Relaxed structures from a DFT study of interstitial Na at the prismatic stacking fault on (11-20) in ZnO (P63mc)

They can include metastable forms and reference structures, such as a clean host or a free molecule. Learned potentials proposed many of the starting structures, and made any amorphous part.

A guest at one site (NaO120Zn120, charge +1), relaxed in r2SCAN:
241
Lattice="10.4233 0 0 0 11.2085 0 -2.6058 0 24.4823" pbc="T T T"
O 0.644 4.683 0.648
Zn 0.009 0.94 0.676
O 3.241 0.938 0.69
Zn 5.218 0.934 0.678
O 8.456 0.935 0.685
Zn 2.622 4.675 0.664
O 5.854 4.674 0.689
Zn 7.828 4.676 0.672
Zn 0.016 6.55 0.663
O 3.247 6.541 0.688
Zn 5.223 6.541 0.679
O 8.462 6.539 0.689
O 0.641 10.288 0.685
Zn 2.618 10.279 0.677
O 5.85 10.277 0.693
Zn 7.826 10.276 0.678
Zn -0.012 3.723 2.211
O 0.619 1.866 2.323
Zn 2.6 1.866 2.293
O 5.836 1.857 2.317
Zn 7.812 1.864 2.282
O 3.251 3.723 2.279
Zn 5.228 3.728 2.286
O 8.441 3.734 2.307
O 0.638 7.503 2.281
Zn 2.616 7.484 2.288
O 5.846 7.475 2.308
Zn 7.82 7.473 2.288
Zn 5.213 9.341 2.296
O 8.449 9.34 2.306
Zn 0.002 9.365 2.288
O 3.236 9.352 2.308
O 0.679 4.732 3.773
Zn -0.017 0.931 3.93
O 3.194 0.935 3.935
Zn 5.169 0.918 3.905
O 8.43 0.924 3.912
Zn 2.666 4.69 3.865
O 5.821 4.657 3.934
Zn 7.799 4.664 3.915
Zn 5.224 6.54 3.914
O 8.433 6.532 3.923
Zn -0.02 6.577 3.863
O 3.248 6.553 3.914
O 0.612 10.27 3.945
Zn 2.594 10.264 3.92
O 5.83 10.273 3.93
Zn 7.806 10.259 3.911
Zn 0.108 3.846 5.316
Zn 7.717 1.824 5.472
Zn 2.555 1.861 5.541
O 5.774 1.857 5.55
O 3.166 3.738 5.532
Zn 5.152 3.73 5.533
O 8.454 3.733 5.543
O 0.615 7.398 5.538
Zn 2.595 7.452 5.533
Zn 7.804 7.472 5.535
Zn -0.02 9.255 5.503
O 3.234 9.315 5.529
Zn 5.212 9.322 5.532
O 8.432 9.339 5.548
O 0.551 1.878 5.597
O 5.831 7.453 5.556
Zn 0.09 0.65 7.152
O 3.166 0.915 7.16
Zn 5.149 0.905 7.159
O 8.447 0.927 7.16
Na 9.515 2.79 7.16
O 0.557 4.578 7.163
O 5.782 4.649 7.163
Zn 2.556 4.665 7.162
Zn 7.722 4.747 7.155
Zn -0.015 6.484 7.165
O 3.195 6.523 7.166
Zn 5.168 6.533 7.163
O 8.433 6.552 7.165
O 0.671 10.079 7.164
Zn 2.655 10.215 7.162
O 5.812 10.261 7.164
Zn 7.787 10.272 7.161
O 0.559 1.868 8.721
Zn 2.562 1.866 8.788
O 5.787 1.851 8.773
O 3.193 3.738 8.785
Zn 5.176 3.727 8.807
O 8.462 3.738 8.784
O 0.631 7.396 8.791
O 5.844 7.448 8.773
Zn 2.608 7.455 8.81
Zn 7.817 7.477 8.804
Zn -0.011 9.251 8.835
O 3.246 9.32 8.798
Zn 5.222 9.317 8.805
O 8.444 9.346 8.778
Zn 7.725 1.83 8.864
Zn 0.096 3.826 9.017
Zn 0.013 0.957 10.365
O 3.226 0.991 10.372
Zn 5.191 0.954 10.395
O 8.468 0.98 10.396
Zn 2.718 4.639 10.43
O 5.864 4.606 10.385
Zn 7.832 4.639 10.394
O 3.282 6.607 10.408
Zn 5.249 6.586 10.399
O 8.486 6.595 10.39
O 0.648 10.209 10.375
Zn 2.622 10.225 10.39
O 5.865 10.215 10.387
Zn 7.834 10.22 10.398
O 0.743 4.663 10.52
Zn 0.031 6.615 10.452
O 0.653 1.006 12.227
O 5.866 0.998 12.241
O 3.266 10.221 12.247
Zn 2.622 0.967 12.265
Zn 7.835 0.955 12.277
O 3.302 4.634 12.29
O 8.488 4.617 12.254
Zn 5.269 4.651 12.285
O 0.671 6.645 12.295
Zn 2.644 6.587 12.286
O 5.893 6.607 12.254
Zn 7.859 6.581 12.276
Zn 5.237 10.242 12.27
O 8.481 10.208 12.251
Zn 0.028 10.253 12.267
Zn 0.026 4.696 12.36
Zn 0.021 1.882 13.844
Zn 5.228 1.88 13.85
O 3.252 1.86 13.851
O 8.469 1.859 13.854
O 0.661 3.745 13.895
Zn 2.636 3.729 13.871
O 5.872 3.743 13.869
Zn 7.844 3.725 13.859
Zn 0.018 7.521 13.897
O 3.264 7.48 13.874
Zn 5.237 7.488 13.858
O 8.469 7.472 13.868
Zn 2.629 9.344 13.859
Zn 7.835 9.337 13.861
O 0.654 9.379 13.864
O 5.861 9.357 13.86
Zn 2.622 0.932 15.483
O 5.858 0.948 15.466
Zn 7.833 0.931 15.483
O 0.647 0.955 15.466
Zn 0.02 4.691 15.51
O 3.258 4.672 15.483
Zn 5.232 4.685 15.487
O 8.47 4.669 15.471
Zn 2.628 6.535 15.491
O 5.861 6.55 15.473
Zn 7.835 6.531 15.489
O 0.652 6.554 15.487
Zn 0.015 10.304 15.491
O 3.254 10.278 15.474
Zn 5.228 10.293 15.485
O 8.464 10.276 15.472
Zn 0.024 1.879 17.092
O 3.258 1.872 17.087
Zn 5.235 1.877 17.09
O 8.47 1.872 17.085
O 0.656 3.743 17.103
Zn 2.632 3.739 17.101
O 5.865 3.742 17.09
Zn 7.841 3.738 17.092
Zn 0.023 7.487 17.106
O 3.259 7.48 17.094
Zn 5.235 7.483 17.094
O 8.47 7.478 17.088
Zn 2.629 9.345 17.094
O 5.863 9.349 17.087
Zn 7.84 9.344 17.093
O 0.652 9.353 17.089
O 0.654 0.94 18.704
Zn 2.631 0.939 18.706
O 5.865 0.939 18.702
Zn 7.843 0.939 18.704
O -1.951 4.679 18.7
Zn 0.025 4.68 18.715
O 3.262 4.678 18.71
Zn 5.238 4.678 18.707
O 0.655 6.545 18.711
Zn 2.633 6.544 18.711
O 5.866 6.545 18.705
Zn 7.842 6.544 18.706
O -1.952 10.282 18.704
Zn 0.025 10.284 18.709
O 3.26 10.282 18.707
Zn 5.236 10.282 18.707
O -1.952 1.875 20.32
Zn 0.026 1.874 20.319
O 3.259 1.874 20.323
Zn 5.236 1.873 20.317
O 0.656 3.738 20.323
Zn 2.632 3.74 20.322
O 5.865 3.739 20.321
Zn 7.841 3.74 20.309
O -1.951 7.483 20.318
Zn 0.025 7.482 20.324
O 3.261 7.481 20.325
Zn 5.237 7.479 20.32
O 0.655 9.347 20.323
Zn 2.632 9.347 20.321
O 5.865 9.346 20.322
Zn 7.842 9.348 20.318
O 0.651 0.937 21.938
Zn 2.628 0.938 21.933
O 5.863 0.937 21.936
Zn 7.84 0.939 21.93
O -1.953 4.681 21.921
Zn 0.024 4.678 21.929
O 3.258 4.677 21.94
Zn 5.234 4.676 21.93
O 0.653 6.543 21.939
Zn 2.63 6.544 21.935
O 5.863 6.542 21.938
Zn 7.84 6.546 21.926
O -1.954 10.283 21.937
Zn 0.023 10.28 21.934
O 3.257 10.281 21.941
Zn 5.234 10.279 21.933
Zn 0.018 1.873 23.545
Zn 5.227 1.871 23.542
O 0.65 3.737 23.546
Zn 2.625 3.739 23.544
Zn 7.832 3.739 23.516
O -1.957 7.485 23.544
Zn 0.02 7.479 23.545
Zn 5.231 7.477 23.546
Zn 2.625 9.343 23.548
Zn 7.835 9.349 23.544
O -1.96 1.875 23.555
O 3.251 1.872 23.559
O 5.856 3.737 23.552
O 3.254 7.477 23.558
O 0.648 9.344 23.555
O 5.858 9.343 23.556

A guest at one site (NaO120Zn120, charge +1), relaxed in r2SCAN:
241
Lattice="10.4233 0 0 0 11.2085 0 -2.6058 0 24.4823" pbc="T T T"
O 3.245 0.923 0.645
Zn 0.006 0.93 0.669
Zn 5.222 0.931 0.66
O 8.455 0.932 0.686
O 0.634 4.672 0.683
Zn 2.61 4.667 0.673
O 5.842 4.668 0.687
Zn 7.819 4.673 0.675
Zn 0.003 6.539 0.675
O 3.242 6.527 0.682
Zn 5.219 6.536 0.673
O 8.45 6.538 0.69
O 0.64 10.276 0.686
Zn 2.617 10.265 0.66
O 5.848 10.274 0.685
Zn 7.824 10.274 0.676
Zn 2.588 1.882 2.208
O 0.617 1.872 2.304
O 5.852 1.883 2.276
Zn 7.828 1.878 2.283
Zn -0.011 3.742 2.279
O 3.219 3.74 2.319
Zn 5.2 3.74 2.29
O 8.437 3.748 2.313
Zn 2.602 7.449 2.285
O 0.626 7.475 2.304
O 5.837 7.463 2.304
Zn 7.813 7.474 2.293
Zn -0.003 9.341 2.285
O 3.238 9.311 2.277
Zn 5.216 9.33 2.285
O 8.446 9.34 2.304
O 3.279 0.874 3.77
Zn -0.025 0.942 3.912
Zn 5.266 0.915 3.862
O 8.421 0.949 3.931
O 0.606 4.682 3.909
Zn 2.583 4.674 3.927
O 5.794 4.671 3.932
Zn 7.769 4.687 3.902
O 3.212 6.543 3.942
O 8.429 6.541 3.926
Zn -0.018 6.554 3.908
Zn 5.194 6.55 3.916
Zn 2.58 10.237 3.86
O 0.61 10.282 3.92
O 5.848 10.261 3.911
Zn 7.824 10.274 3.911
Zn 2.708 1.758 5.314
O 0.63 1.872 5.541
O 5.766 1.867 5.529
Zn 7.752 1.875 5.53
Zn 5.155 3.744 5.538
O 8.374 3.748 5.546
Zn -0.106 3.78 5.47
O 0.608 7.474 5.544
O 5.833 7.499 5.525
Zn 7.811 7.492 5.529
Zn 2.579 7.558 5.499
Zn -0.019 9.342 5.532
O 3.214 9.415 5.535
Zn 5.194 9.362 5.529
O 3.15 3.727 5.593
O 8.43 9.361 5.553
Zn 2.689 4.954 7.149
Zn -0.102 0.857 7.153
Zn 5.155 0.94 7.159
O 3.156 1.027 7.16
O 8.381 0.956 7.16
Na 1.692 2.815 7.158
O 0.623 4.677 7.158
O 5.765 4.69 7.157
Zn 7.749 4.7 7.155
Zn -0.037 6.542 7.158
Zn 5.255 6.598 7.158
O 8.411 6.552 7.16
O 3.27 6.734 7.161
O 0.609 10.261 7.162
Zn 2.584 10.33 7.162
O 5.794 10.291 7.163
Zn 7.767 10.281 7.16
O 3.158 3.736 8.718
O 0.639 1.866 8.782
O 5.792 1.868 8.782
Zn 7.775 1.878 8.804
Zn 5.161 3.739 8.785
O 8.386 3.754 8.77
O 0.62 7.467 8.775
O 5.846 7.494 8.794
Zn 7.821 7.497 8.802
Zn 2.589 7.563 8.832
Zn -0.006 9.337 8.801
O 3.23 9.418 8.788
Zn 5.208 9.358 8.807
O 8.444 9.366 8.769
Zn -0.099 3.774 8.862
Zn 2.695 1.779 9.014
Zn 0.008 0.966 10.391
Zn 5.317 0.966 10.427
O 8.463 0.999 10.382
O 0.644 4.625 10.393
Zn 2.612 4.648 10.362
O 5.825 4.615 10.369
Zn 7.791 4.651 10.391
Zn 0.011 6.593 10.394
O 3.247 6.605 10.371
Zn 5.222 6.588 10.386
O 8.465 6.599 10.383
O 0.662 10.219 10.387
Zn 2.631 10.198 10.449
O 5.881 10.207 10.405
Zn 7.849 10.228 10.396
O 3.343 0.942 10.518
O 3.253 4.6 12.224
O 8.466 4.608 12.238
O 0.658 6.606 12.248
O 5.866 6.594 12.243
O 0.665 0.988 12.251
O 5.902 0.971 12.287
Zn 7.869 0.954 12.282
Zn 5.222 4.639 12.262
Zn 0.012 4.651 12.274
Zn 2.628 6.561 12.264
Zn 7.837 6.573 12.266
Zn 0.036 10.233 12.273
O 3.271 10.169 12.292
Zn 5.244 10.227 12.283
O 8.493 10.207 12.25
Zn 2.626 0.909 12.357
Zn 2.621 3.724 13.841
O 5.853 3.746 13.847
Zn 7.829 3.726 13.846
Zn 0.021 1.881 13.856
O 3.261 1.861 13.892
Zn 5.236 1.877 13.867
O 8.472 1.863 13.865
O 0.646 3.747 13.85
O 3.254 7.435 13.861
Zn 0.012 7.478 13.858
Zn 5.229 7.471 13.855
O 8.462 7.458 13.856
O 0.646 9.342 13.865
Zn 2.619 9.293 13.894
O 5.864 9.334 13.87
Zn 7.838 9.326 13.855
O 0.647 0.938 15.468
Zn 2.621 0.915 15.507
O 5.859 0.935 15.479
Zn 7.833 0.921 15.484
Zn 0.011 4.675 15.479
O 3.248 4.651 15.463
Zn 5.223 4.674 15.479
O 8.459 4.658 15.463
O 0.642 6.539 15.469
Zn 2.616 6.511 15.488
O 5.855 6.537 15.471
Zn 7.829 6.522 15.481
Zn 0.012 10.284 15.485
O 3.253 10.261 15.483
Zn 5.229 10.28 15.487
O 8.462 10.265 15.469
Zn 0.019 1.869 17.088
O 3.257 1.864 17.099
Zn 5.233 1.868 17.098
O 8.466 1.864 17.087
O 0.648 3.735 17.082
Zn 2.625 3.727 17.089
O 5.859 3.735 17.083
Zn 7.837 3.73 17.087
Zn 0.018 7.471 17.09
O 3.253 7.462 17.085
Zn 5.231 7.47 17.091
O 8.464 7.466 17.083
O 0.648 9.337 17.085
Zn 2.625 9.328 17.102
O 5.86 9.335 17.091
Zn 7.836 9.333 17.09
O 0.65 0.928 18.696
Zn 2.627 0.926 18.712
O 5.863 0.929 18.707
Zn 7.839 0.929 18.704
O -1.956 4.668 18.699
Zn 0.021 4.668 18.701
O 3.256 4.666 18.7
Zn 5.233 4.668 18.703
O 0.65 6.534 18.701
Zn 2.627 6.532 18.706
O 5.861 6.534 18.703
Zn 7.838 6.534 18.703
O -1.956 10.271 18.702
Zn 0.021 10.271 18.703
O 3.257 10.27 18.708
Zn 5.234 10.271 18.708
O -1.957 1.868 20.318
Zn 0.02 1.867 20.306
O 3.257 1.869 20.32
Zn 5.234 1.867 20.318
O 0.65 3.732 20.316
Zn 2.627 3.733 20.316
O 5.861 3.733 20.319
Zn 7.838 3.734 20.314
O -1.956 7.47 20.318
Zn 0.021 7.467 20.315
O 3.256 7.469 20.319
Zn 5.233 7.469 20.318
O 0.65 9.333 20.315
Zn 2.627 9.334 20.32
O 5.862 9.335 20.322
Zn 7.839 9.336 20.316
O 0.649 0.925 21.918
Zn 2.626 0.929 21.926
O 5.859 0.93 21.936
Zn 7.835 0.931 21.927
O -1.959 4.67 21.933
Zn 0.018 4.668 21.927
O 3.252 4.669 21.935
Zn 5.229 4.669 21.93
O 0.647 6.532 21.933
Zn 2.625 6.535 21.931
O 5.859 6.534 21.938
Zn 7.836 6.536 21.93
O -1.958 10.274 21.935
Zn 0.018 10.269 21.923
O 3.255 10.272 21.936
Zn 5.232 10.272 21.931
O -1.966 1.869 23.549
Zn 0.01 1.867 23.513
O 3.251 1.87 23.543
Zn 5.226 1.868 23.541
Zn 2.619 3.734 23.542
Zn 7.828 3.736 23.539
Zn 0.013 7.466 23.54
Zn 5.226 7.472 23.544
O 0.645 9.33 23.541
Zn 2.621 9.336 23.542
Zn 7.832 9.338 23.543
O 0.641 3.731 23.552
O 5.852 3.735 23.556
O -1.964 7.472 23.553
O 3.249 7.471 23.552
O 5.855 9.338 23.555

A guest at one site (NaO120Zn120, charge +1), relaxed in r2SCAN:
241
Lattice="10.4233 0 0 0 11.2085 0 -2.6058 0 24.4823" pbc="T T T"
Zn 0.017 0.925 0.7
O 3.256 0.921 0.711
Zn 5.233 0.925 0.709
O 8.465 0.925 0.695
O 0.648 4.665 0.695
Zn 2.625 4.663 0.703
O 5.859 4.665 0.697
Zn 7.835 4.664 0.7
Zn 0.019 6.531 0.699
O 3.254 6.527 0.696
Zn 5.231 6.531 0.702
O 8.465 6.53 0.693
O 0.648 10.269 0.692
Zn 2.625 10.264 0.707
O 5.861 10.268 0.697
Zn 7.837 10.267 0.699
O 0.65 1.864 2.307
Zn 2.627 1.863 2.323
O 5.863 1.864 2.316
Zn 7.839 1.863 2.314
Zn 0.021 3.729 2.314
O 3.256 3.728 2.313
Zn 5.234 3.729 2.316
O 8.468 3.729 2.311
O 0.65 7.465 2.31
Zn 2.628 7.463 2.315
O 5.862 7.465 2.313
Zn 7.839 7.464 2.312
Zn 0.021 9.33 2.308
O 3.257 9.328 2.314
Zn 5.234 9.331 2.315
O 8.468 9.331 2.309
Zn 0.021 0.922 3.917
O 3.259 0.923 3.93
Zn 5.235 0.924 3.928
O 8.468 0.925 3.927
O 0.65 4.662 3.929
Zn 2.628 4.663 3.929
O 5.862 4.663 3.931
Zn 7.839 4.664 3.927
Zn 0.021 6.527 3.923
O 3.256 6.529 3.929
Zn 5.233 6.529 3.928
O 8.468 6.53 3.927
O 0.651 10.266 3.921
Zn 2.629 10.266 3.926
O 5.863 10.266 3.929
Zn 7.839 10.267 3.923
O 0.651 1.859 5.53
Zn 2.627 1.864 5.537
O 5.862 1.86 5.545
Zn 7.837 1.864 5.537
Zn 0.02 3.723 5.541
O 3.254 3.73 5.549
Zn 5.232 3.726 5.543
O 8.466 3.731 5.546
O 0.647 7.458 5.544
Zn 2.625 7.465 5.541
O 5.86 7.462 5.548
Zn 7.836 7.467 5.538
Zn 0.019 9.324 5.527
O 3.255 9.33 5.543
Zn 5.231 9.328 5.54
O 8.466 9.333 5.542
Zn 0.016 0.911 7.123
Zn 5.228 0.917 7.147
Zn 7.829 4.671 7.149
Zn 0.011 6.507 7.142
Zn 5.224 6.518 7.149
O 0.648 10.256 7.146
Zn 2.624 10.275 7.145
Zn 7.83 10.28 7.143
O 3.254 0.93 7.154
O 8.465 0.934 7.16
O 0.643 4.647 7.167
Zn 2.618 4.67 7.152
O 5.854 4.654 7.167
O 3.25 6.532 7.161
O 8.46 6.535 7.16
O 5.857 10.261 7.162
O 0.656 1.856 8.738
Zn 0.013 9.289 8.736
Zn 2.631 1.873 8.765
O 5.867 1.859 8.766
Zn 7.84 1.876 8.772
Zn 0.016 3.72 8.789
O 3.248 3.742 8.783
Zn 5.224 3.721 8.784
O 8.464 3.743 8.779
O 0.649 7.431 8.769
Zn 2.624 7.467 8.776
O 5.857 7.454 8.775
Zn 7.83 7.473 8.772
O 3.259 9.33 8.761
Zn 5.233 9.322 8.775
O 8.464 9.338 8.764
Zn 0.02 0.906 10.273
O 3.297 0.967 10.345
Zn 5.264 0.95 10.349
O 0.666 10.165 10.338
Zn 2.639 10.223 10.348
O 8.482 0.984 10.379
O 0.647 4.595 10.406
Zn 2.617 4.634 10.369
O 5.861 4.603 10.392
Zn 7.83 4.646 10.356
Zn 0.022 6.556 10.366
O 3.261 6.589 10.387
Zn 5.232 6.568 10.364
O 8.476 6.602 10.382
O 5.887 10.203 10.38
Zn 7.854 10.229 10.357
O 0.737 0.938 12.113
Zn 2.712 0.962 12.205
O 5.858 0.995 12.249
Zn 7.826 0.962 12.239
Zn 5.186 4.647 12.239
O 8.462 4.621 12.237
Zn 2.616 6.584 12.244
O 5.859 6.594 12.247
Zn 7.829 6.589 12.235
Zn 0.026 10.195 12.181
O 3.276 10.203 12.226
Zn 5.243 10.224 12.235
O 8.48 10.215 12.243
Zn 0.007 4.644 12.268
O 3.22 4.61 12.261
O 0.642 6.601 12.259
Zn 0.089 1.775 13.617
O 3.187 1.863 13.849
Zn 5.171 1.874 13.827
O 8.456 1.863 13.849
Zn 2.556 3.735 13.846
Zn 7.719 3.771 13.769
O 3.24 7.49 13.836
Zn 5.216 7.492 13.828
Zn -0.017 7.559 13.798
Zn 7.811 9.333 13.828
O 0.624 9.414 13.842
Zn 2.602 9.354 13.823
O 0.553 3.732 13.912
O 5.781 3.751 13.861
O 8.437 7.463 13.855
O 5.838 9.362 13.861
Zn 2.549 0.936 15.472
Zn 7.716 0.854 15.478
O 0.55 1.023 15.471
O 5.775 0.952 15.471
Na -0.914 2.812 15.473
O 3.159 4.686 15.473
Zn 5.142 4.696 15.475
O 8.441 4.674 15.473
Zn 0.084 4.951 15.481
O 5.806 6.548 15.47
Zn 7.781 6.538 15.472
Zn 2.649 6.595 15.472
O 0.665 6.731 15.469
Zn -0.022 10.325 15.468
O 3.188 10.286 15.467
Zn 5.162 10.276 15.471
O 8.427 10.257 15.468
O 0.545 3.723 17.037
O 3.16 1.863 17.102
Zn 5.146 1.871 17.101
O 8.447 1.869 17.089
Zn 2.549 3.74 17.093
O 5.768 3.744 17.084
O 3.228 7.495 17.105
Zn 5.205 7.488 17.102
O 8.425 7.47 17.086
Zn -0.027 7.554 17.131
Zn 7.798 9.337 17.098
O 0.608 9.411 17.095
Zn 2.589 9.358 17.102
O 5.824 9.357 17.078
Zn 7.711 3.777 17.16
Zn 0.102 1.755 17.317
O 5.815 0.944 18.7
Zn 7.792 0.937 18.717
Zn -0.023 4.67 18.703
O 3.188 4.666 18.699
Zn 5.163 4.682 18.729
O 8.424 4.677 18.721
O 0.606 6.539 18.688
Zn 2.588 6.546 18.715
O 5.824 6.537 18.704
Zn 7.8 6.55 18.722
O 3.242 10.256 18.72
Zn 5.218 10.269 18.72
O 8.427 10.278 18.709
Zn 2.66 0.911 18.77
Zn -0.026 10.232 18.77
O 0.673 0.869 18.86
O -1.988 1.867 20.325
Zn 5.222 1.873 20.348
O 0.614 3.735 20.311
Zn 2.594 3.736 20.341
O 5.831 3.744 20.317
Zn -0.004 7.444 20.345
O -1.98 7.47 20.326
O 3.231 7.458 20.327
Zn 5.207 7.469 20.338
Zn 2.61 9.325 20.347
O 5.84 9.335 20.326
Zn 7.815 9.336 20.344
Zn -0.018 1.878 20.423
O 3.246 1.878 20.355
Zn 7.806 3.737 20.35
O 0.632 9.306 20.352
O 5.849 0.927 21.945
O -1.972 4.667 21.947
O 3.236 4.664 21.944
O 0.636 6.522 21.948
O 5.845 6.533 21.941
O -1.966 10.271 21.943
O 3.242 10.269 21.947
O 0.64 0.918 21.985
Zn 2.617 0.927 21.972
Zn 7.823 0.925 21.96
Zn 0.004 4.662 21.958
Zn 5.213 4.668 21.956
Zn 2.613 6.531 21.958
Zn 7.821 6.534 21.954
Zn 0.011 10.26 21.97
Zn 5.218 10.269 21.955
O -1.965 1.865 23.561
Zn 0.011 1.862 23.599
O 3.251 1.865 23.572
Zn 5.226 1.863 23.572
O 0.641 3.726 23.56
Zn 2.62 3.729 23.572
O 5.852 3.73 23.557
Zn 7.829 3.731 23.572
O -1.963 7.467 23.558
Zn 0.014 7.461 23.572
O 3.249 7.466 23.562
Zn 5.226 7.467 23.568
O 0.645 9.325 23.571
Zn 2.622 9.332 23.573
O 5.855 9.333 23.558
Zn 7.832 9.333 23.568

A guest at one site (NaO120Zn120, charge +1), relaxed in r2SCAN:
241
Lattice="10.4233 0 0 0 11.2085 0 -2.6058 0 24.4823" pbc="T T T"
Zn 0.021 0.936 0.705
O 3.256 0.936 0.709
Zn 5.235 0.937 0.71
O 8.467 0.935 0.709
O 0.65 4.673 0.706
Zn 2.628 4.673 0.708
O 5.862 4.674 0.71
Zn 7.84 4.671 0.708
Zn 0.022 6.541 0.706
O 3.256 6.54 0.709
Zn 5.235 6.542 0.709
O 8.467 6.539 0.707
O 0.649 10.277 0.704
Zn 2.628 10.277 0.71
O 5.861 10.278 0.711
Zn 7.84 10.275 0.708
O 0.648 1.869 2.324
Zn 2.627 1.871 2.322
O 5.861 1.87 2.33
Zn 7.839 1.866 2.328
Zn 0.021 3.737 2.319
O 3.255 3.739 2.327
Zn 5.234 3.738 2.324
O 8.466 3.734 2.327
O 0.648 7.474 2.326
Zn 2.627 7.476 2.323
O 5.861 7.476 2.329
Zn 7.839 7.472 2.324
Zn 0.02 9.342 2.319
O 3.254 9.344 2.329
Zn 5.233 9.343 2.326
O 8.466 9.34 2.327
Zn 0.016 0.932 3.932
O 3.252 0.938 3.944
Zn 5.231 0.936 3.941
O 0.646 4.669 3.943
Zn 2.625 4.676 3.937
O 5.857 4.672 3.947
Zn 7.836 4.665 3.941
Zn 0.017 6.536 3.935
O 3.251 6.543 3.945
Zn 5.23 6.54 3.939
O 8.463 6.534 3.945
O 0.644 10.273 3.945
Zn 2.623 10.28 3.94
Zn 7.834 10.27 3.942
O 8.462 0.93 3.952
O 5.856 10.276 3.951
Zn 2.622 1.879 5.549
Zn 0.013 3.731 5.547
Zn 2.619 7.483 5.549
Zn 0.009 9.331 5.546
O 0.642 1.862 5.56
O 5.852 1.87 5.568
Zn 7.829 1.86 5.565
O 3.246 3.747 5.566
Zn 5.225 3.739 5.557
O 8.459 3.726 5.564
O 0.64 7.466 5.565
O 5.85 7.474 5.565
Zn 7.827 7.463 5.556
Zn 5.223 9.341 5.56
O 8.455 9.332 5.568
O 3.244 9.351 5.57
Zn -0.004 0.905 7.142
Zn 5.224 0.934 7.173
O 8.446 0.914 7.193
O 3.244 0.953 7.18
Zn 7.82 4.65 7.175
O 0.64 4.659 7.179
Zn 2.618 4.699 7.164
O 5.843 4.672 7.186
Zn 0.002 6.524 7.162
Zn 5.217 6.54 7.172
O 8.45 6.518 7.179
O 3.238 6.566 7.185
O 0.638 10.254 7.181
Zn 2.617 10.297 7.17
O 5.833 10.272 7.194
Zn 7.809 10.257 7.176
O 0.601 1.825 8.787
Zn 7.862 1.821 8.83
Zn 2.576 1.906 8.763
O 5.88 1.871 8.8
Zn -0.002 3.701 8.758
Zn 5.218 3.728 8.794
O 8.45 3.703 8.799
O 3.239 3.757 8.793
O 0.591 7.435 8.824
Zn 2.566 7.507 8.781
O 5.873 7.491 8.787
Zn 7.852 7.461 8.789
Zn -0.007 9.318 8.77
Zn 5.201 9.341 8.809
O 8.445 9.337 8.808
O 3.219 9.371 8.818
Zn 0.034 0.896 10.388
O 3.205 1.048 10.384
Zn 5.162 1.001 10.358
O 0.695 4.543 10.41
O 5.802 4.648 10.408
Zn 7.76 4.637 10.388
Zn 2.693 4.657 10.403
Zn 0.009 6.387 10.39
O 8.463 6.488 10.407
O 3.242 6.626 10.367
Zn 5.198 6.604 10.355
O 0.657 10.203 10.436
Zn 7.749 10.206 10.432
Zn 2.665 10.29 10.416
O 5.79 10.262 10.427
O 8.467 0.871 10.498
Zn 0.067 8.987 11.803
Zn 7.662 1.861 11.994
Zn -0.001 3.63 11.952
O 8.431 3.714 11.981
Zn 7.785 7.262 12.043
O 8.483 9.265 12.002
O 0.606 1.631 12.143
O 0.677 7.156 12.079
Zn 2.534 1.121 12.241
O 5.859 1.161 12.214
Zn 2.602 6.683 12.225
O 5.891 6.736 12.212
O 3.269 4.738 12.291
Zn 5.257 4.756 12.301
O 3.223 10.373 12.308
Zn 5.21 10.376 12.309
Na -0.911 11.145 12.894
O 0.602 3.897 13.839
Zn 5.17 7.532 13.836
O 0.526 9.406 13.782
Zn 2.51 9.41 13.836
O 8.495 1.772 13.875
O 3.196 1.949 13.872
Zn 5.171 1.957 13.856
Zn 2.581 3.835 13.854
O 5.89 3.811 13.862
Zn 7.876 3.752 13.883
O 8.454 7.315 13.901
Zn -0.014 7.419 13.934
O 3.199 7.545 13.855
Zn 7.786 9.186 13.919
O 5.844 9.407 13.853
Zn 0.037 2.058 14.087
O 8.448 10.257 15.4
O 0.638 0.921 15.502
Zn 7.759 0.918 15.475
Zn 2.63 0.958 15.489
O 5.791 0.977 15.457
O 8.445 4.64 15.488
Zn -0.004 4.738 15.511
O 3.231 4.704 15.495
Zn 5.203 4.705 15.497
Zn 7.755 6.487 15.516
O 0.661 6.575 15.518
Zn 2.643 6.58 15.493
O 5.791 6.588 15.461
Zn 0.017 10.247 15.503
O 3.198 10.287 15.474
Zn 5.171 10.311 15.487
O 8.436 1.839 17.081
Zn -0.011 1.868 17.138
O 3.227 1.888 17.105
Zn 5.204 1.893 17.112
O 0.617 3.737 17.084
Zn 7.814 3.707 17.122
Zn 2.601 3.756 17.108
O 5.84 3.758 17.092
Zn -0.014 7.484 17.14
O 3.238 7.5 17.115
Zn 5.213 7.506 17.115
O 8.433 7.469 17.086
O 0.623 9.347 17.108
Zn 7.821 9.345 17.081
Zn 2.607 9.36 17.115
O 5.845 9.376 17.076
O 0.634 0.937 18.728
Zn 2.614 0.948 18.732
O 5.842 0.95 18.711
Zn 7.817 0.929 18.728
O -1.972 4.668 18.708
Zn 0.007 4.669 18.727
O 3.236 4.682 18.718
Zn 5.214 4.686 18.726
O 0.632 6.537 18.724
Zn 2.612 6.55 18.73
Zn 7.823 6.538 18.727
O 5.846 6.553 18.709
O -1.974 10.27 18.692
Zn 0.003 10.283 18.741
O 3.242 10.289 18.72
Zn 5.22 10.288 18.722
O -1.968 1.87 20.328
O 3.246 1.878 20.34
Zn 5.224 1.878 20.345
O 0.64 3.739 20.334
Zn 2.619 3.745 20.346
O 5.851 3.747 20.33
Zn 7.829 3.74 20.342
O -1.965 7.475 20.33
O 3.246 7.481 20.339
Zn 5.224 7.481 20.343
O 0.641 9.342 20.337
Zn 2.621 9.349 20.345
O 5.853 9.35 20.326
Zn 7.83 9.342 20.332
Zn 0.011 1.874 20.355
Zn 0.013 7.474 20.352
O -1.961 4.674 21.949
O -1.961 10.277 21.943
O 0.646 0.935 21.957
Zn 2.625 0.94 21.963
O 5.857 0.939 21.951
Zn 7.834 0.937 21.957
Zn 0.018 4.673 21.961
O 3.252 4.677 21.956
Zn 5.23 4.676 21.959
O 0.647 6.54 21.957
Zn 2.625 6.545 21.962
O 5.857 6.544 21.95
Zn 7.835 6.542 21.958
Zn 0.018 10.277 21.963
O 3.252 10.281 21.955
Zn 5.23 10.279 21.956
O -1.958 1.871 23.569
Zn 0.021 1.871 23.578
O 3.255 1.873 23.575
Zn 5.233 1.871 23.576
O 0.649 3.738 23.572
Zn 2.627 3.741 23.576
O 5.86 3.739 23.57
Zn 7.838 3.739 23.572
O -1.957 7.476 23.57
Zn 0.021 7.475 23.578
O 3.255 7.478 23.575
Zn 5.233 7.476 23.575
O 0.649 9.343 23.573
Zn 2.628 9.345 23.577
O 5.861 9.344 23.569
Zn 7.839 9.344 23.569
